Relaxed structures: LaPt4Ni

In LaPt4Ni, a fraction x of the Ni atoms was replaced by Pd. Every composition used one cell of 12 atoms with 2 of these sites, and the atoms and the lattice relaxed.

LaPt4Ni (P6/mmm), relaxed in PBEsol (our DFT code):
{"group": "P6/mmm", "cell": {"a": 5.343, "c": 8.426}, "sites": [["La", "1a", 0, 0, 0], ["La", "1b", 0, 0, 0.5], ["Ni", "2c", "1/3", "2/3", 0], ["Pt", "2d", "1/3", "2/3", 0.5], ["Pt", "6i", 0, 0.5, 0.2366]]}

LaPt4Ni (P6/mmm), relaxed in WC (Quantum ESPRESSO):
{"group": "P6/mmm", "cell": {"a": 5.353, "c": 8.44}, "sites": [["La", "1a", 0, 0, 0], ["La", "1b", 0, 0, 0.5], ["Ni", "2c", "1/3", "2/3", 0], ["Pt", "2d", "1/3", "2/3", 0.5], ["Pt", "6i", 0, 0.5, 0.2363]]}

LaPt4Ni (P6/mmm), relaxed in r2SCAN-L (VASP):
{"group": "P6/mmm", "cell": {"a": 5.418, "c": 8.538}, "sites": [["La", "1a", 0, 0, 0], ["La", "1b", 0, 0, 0.5], ["Ni", "2c", "1/3", "2/3", 0], ["Pt", "2d", "1/3", "2/3", 0.5], ["Pt", "6i", 0, 0.5, 0.2352]]}

LaPt4Ni (P6/mmm), relaxed in HSE06 (our DFT code):
{"group": "P6/mmm", "cell": {"a": 5.37, "c": 8.467}, "sites": [["La", "1a", 0, 0, 0], ["La", "1b", 0, 0, 0.5], ["Ni", "2c", "1/3", "2/3", 0], ["Pt", "2d", "1/3", "2/3", 0.5], ["Pt", "6i", 0, 0.5, 0.2355]]}

La2Pt8NiPd (P-6m2), relaxed in PBEsol (our DFT code):
{"group": "P-6m2", "cell": {"a": 5.354, "c": 8.608}, "sites": [["La", "1e", "2/3", "1/3", 0], ["La", "1f", "2/3", "1/3", 0.5], ["Ni", "1c", "1/3", "2/3", 0], ["Pd", "1a", 0, 0, 0], ["Pt", "1b", 0, 0, 0.5], ["Pt", "1d", "1/3", "2/3", 0.5], ["Pt", "6n", 0.1681, 0.3362, 0.2443]]}

La2Pt8NiPd (P-6m2), relaxed in WC (Quantum ESPRESSO):
{"group": "P-6m2", "cell": {"a": 5.364, "c": 8.628}, "sites": [["La", "1e", "2/3", "1/3", 0], ["La", "1f", "2/3", "1/3", 0.5], ["Ni", "1c", "1/3", "2/3", 0], ["Pd", "1a", 0, 0, 0], ["Pt", "1b", 0, 0, 0.5], ["Pt", "1d", "1/3", "2/3", 0.5], ["Pt", "6n", 0.1682, 0.3363, 0.2444]]}

La2Pt8NiPd (P-6m2), relaxed in r2SCAN-L (VASP):
{"group": "P-6m2", "cell": {"a": 5.427, "c": 8.734}, "sites": [["La", "1e", "2/3", "1/3", 0], ["La", "1f", "2/3", "1/3", 0.5], ["Ni", "1c", "1/3", "2/3", 0], ["Pd", "1a", 0, 0, 0], ["Pt", "1b", 0, 0, 0.5], ["Pt", "1d", "1/3", "2/3", 0.5], ["Pt", "6n", 0.1682, 0.3364, 0.2436]]}

La2Pt8NiPd (P-6m2), relaxed in HSE06 (our DFT code):
{"group": "P-6m2", "cell": {"a": 5.379, "c": 8.66}, "sites": [["La", "1e", "2/3", "1/3", 0], ["La", "1f", "2/3", "1/3", 0.5], ["Ni", "1c", "1/3", "2/3", 0], ["Pd", "1a", 0, 0, 0], ["Pt", "1b", 0, 0, 0.5], ["Pt", "1d", "1/3", "2/3", 0.5], ["Pt", "6n", 0.168, 0.3361, 0.2446]]}

LaPt4Pd (P6/mmm), relaxed in PBEsol (our DFT code):
{"group": "P6/mmm", "cell": {"a": 5.363, "c": 8.76}, "sites": [["La", "1a", 0, 0, 0], ["La", "1b", 0, 0, 0.5], ["Pd", "2c", "1/3", "2/3", 0], ["Pt", "2d", "1/3", "2/3", 0.5], ["Pt", "6i", 0, 0.5, 0.2506]]}

LaPt4Pd (P6/mmm), relaxed in r2SCAN-L (VASP):
{"group": "P6/mmm", "cell": {"a": 5.432, "c": 8.911}, "sites": [["La", "1a", 0, 0, 0], ["La", "1b", 0, 0, 0.5], ["Pd", "2c", "1/3", "2/3", 0], ["Pt", "2d", "1/3", "2/3", 0.5], ["Pt", "6i", 0, 0.5, 0.2504]]}
